Relaxed point defects in RbScAl4CTeSe5 (Cm)

Each is one defect in a periodic cell, named by the atoms that it adds and removes. Nearby atoms may have rearranged, and its site needn't be the most stable one. Unless it was free, the lattice is the bulk crystal's, which may come from another functional.

B in place of one C atom (Al16BC3Rb4Sc4Se20Te4, charge +1), relaxed in HSE06:
52
Lattice="-4.2736 7.6274 6.1572 -4.2736 -7.6274 6.1572 8.8568 0 6.1547" pbc="T T T"
Te -2.269 0.116 3.426
Sc 0.299 -0.003 4.566
Al -1.944 -3.893 4.919
Al -2.022 3.719 4.883
Al 4.67 -0.071 5.124
Se -4.091 -3.826 6.02
Se -0.76 -2.014 5.963
Se 2.455 -0.219 6.042
Se -4.124 3.304 6.009
Se -0.549 2.078 6.108
Rb 2.296 -3.85 6.269
Al -1.243 6.214 7.948
Al -0.845 1.343 8.316
Al -0.817 -6.209 8.434
Al -4.416 -3.844 8.42
Al -0.705 -1.741 8.378
Al 2.152 -0.038 8.417
Al 5.756 2.245 8.408
Al -4.447 3.79 8.363
Al 5.891 -2.166 8.524
Se -3.474 5.975 8.657
Se 3.312 2.041 8.933
Se 3.508 -1.974 9.049
Se -3.051 -1.866 8.98
Te -6.195 0.125 9.009
Se -3.118 -5.785 9.067
C 0.254 -0.096 9.058
C -6.304 3.79 9.082
B 0.317 7.277 9.154
Te 0.144 -3.984 9.367
Se -2.786 2.178 9.368
Te 0.095 4.863 9.572
Sc -3.893 0.057 10.609
Sc 2.619 -3.847 10.684
Sc 2.6 3.878 10.712
Al 0.312 -0.036 11.058
Se -5.278 -1.881 11.848
Se 1.151 2.074 12.008
Se 1.461 -1.912 12.118
Se 1.441 -5.705 12.207
Se -1.805 -0.211 12.16
Rb 4.481 -0.206 12.198
Se -5.135 1.815 12.169
Rb -1.887 -3.73 12.313
Se 1.865 5.887 12.352
Al 1.664 -2.195 14.532
Al 1.507 2.288 14.454
Al -1.977 -0.105 14.559
C 2.556 -3.833 15.209
Se -0.756 1.911 15.197
Se -0.553 -1.914 15.347
Rb 0.401 0.228 18.166

B in place of one C atom (Al16BC3Rb4Sc4Se20Te4, atomic moments summing to 0.5 μB), relaxed in HSE06:
52
Lattice="-4.2736 7.6274 6.1572 -4.2736 -7.6274 6.1572 8.8568 0 6.1547" pbc="T T T"
Te -2.241 0.002 3.372
Sc 0.306 -0.001 4.559
Al -1.954 -3.797 4.904
Al -1.953 3.792 4.903
Al 4.657 -0.003 5.058
Se -4.095 -3.682 6
Se -0.733 -1.977 6.012
Se 2.46 -0.015 6.037
Se -0.715 1.983 6.014
Se -4.093 3.653 6
Al -0.903 -6.056 8.296
Al -0.911 6.057 8.294
Al -4.432 -3.8 8.397
Al 5.833 -2.205 8.43
Al -0.715 -1.623 8.402
Al 2.154 -0.003 8.416
Al -0.712 1.622 8.403
Al 5.829 2.206 8.428
Al -4.434 3.796 8.396
Se -3.208 -5.809 8.933
Se -3.219 5.813 8.92
Se 3.45 -1.988 8.975
Se 3.447 1.982 8.977
Se -3.049 -1.894 9.058
C 0.266 -0.002 9.063
Se -3.045 1.894 9.061
Te -6.372 0.001 9.274
Te 0.098 -3.912 9.406
Te 0.087 3.919 9.409
Sc 2.61 -3.829 10.682
Sc -3.931 -0.002 10.682
Sc 2.61 3.826 10.683
Al 0.361 -0.002 11.058
Se -5.151 -1.916 12.088
Se 1.468 -1.905 12.121
Se -1.764 -0.011 12.144
Se -5.133 1.921 12.089
Se 1.451 1.91 12.123
Se 1.566 -5.747 12.218
Se 1.589 5.756 12.219
Rb -1.981 -3.759 12.329
Rb -1.986 3.756 12.333
Rb 4.541 -0.004 12.361
Al 1.578 -2.238 14.527
Al -1.995 -0.003 14.546
Al 1.574 2.236 14.528
C 2.554 -3.821 15.221
Se -0.721 -1.968 15.186
Se -0.723 1.96 15.195
C 2.552 3.818 15.222
B -3.962 -0.002 15.266
Rb 0.334 0.008 18.335

B in place of one C atom (Al16BC3Rb4Sc4Se20Te4, charge -1), loosely relaxed in HSE06:
52
Lattice="-4.2736 7.6274 6.1572 -4.2736 -7.6274 6.1572 8.8568 0 6.1547" pbc="T T T"
Te -2.175 0.003 3.266
Sc 0.348 -0.002 4.515
Al -1.943 -3.794 4.904
Al 4.631 -0.003 4.938
Al -1.942 3.789 4.902
Se -4.099 -3.779 5.992
Se -0.793 -1.918 5.995
Se 2.469 -0.014 6.039
Se -0.787 1.918 5.999
Se -4.094 3.758 5.994
Rb 2.276 -3.809 6.169
Rb -4.266 0.003 6.157
Rb 2.276 3.809 6.17
Al -0.778 -5.98 8.371
Al -4.424 -3.793 8.404
Al 5.834 -2.219 8.401
Al -0.745 -1.583 8.399
Al 2.144 -0.002 8.408
Al -0.739 1.578 8.4
Al 5.833 2.222 8.401
Al -4.427 3.793 8.405
Al -0.782 5.986 8.367
Se -3.137 -5.74 8.992
Se 3.472 -1.962 9.006
Se -3.111 -1.82 8.99
Se -3.102 1.827 8.993
Se 3.474 1.955 9.008
Se -3.143 5.741 8.985
C 0.267 -0.004 9.059
Te 0.089 -3.762 9.418
Te -6.448 0 9.411
Te 0.083 3.765 9.418
Sc 2.6 -3.828 10.674
Sc -3.957 0.001 10.728
Sc 2.602 3.824 10.674
Al 0.372 -0.004 11.056
Se -5.087 -1.984 12.118
Se 1.55 -1.859 12.148
Se -1.751 -0.015 12.127
Se -5.074 1.985 12.121
Se 1.508 -5.744 12.191
Se 1.531 1.863 12.152
Se 1.524 5.746 12.19
Al 1.569 -2.224 14.548
Al -2.079 -0.002 14.543
Al 1.568 2.224 14.551
Se -0.756 -1.985 15.138
Se -0.755 1.981 15.14
C 2.555 -3.815 15.217
B -4.025 0.001 15.195
C 2.552 3.817 15.219
Rb 0.307 0.006 18.458
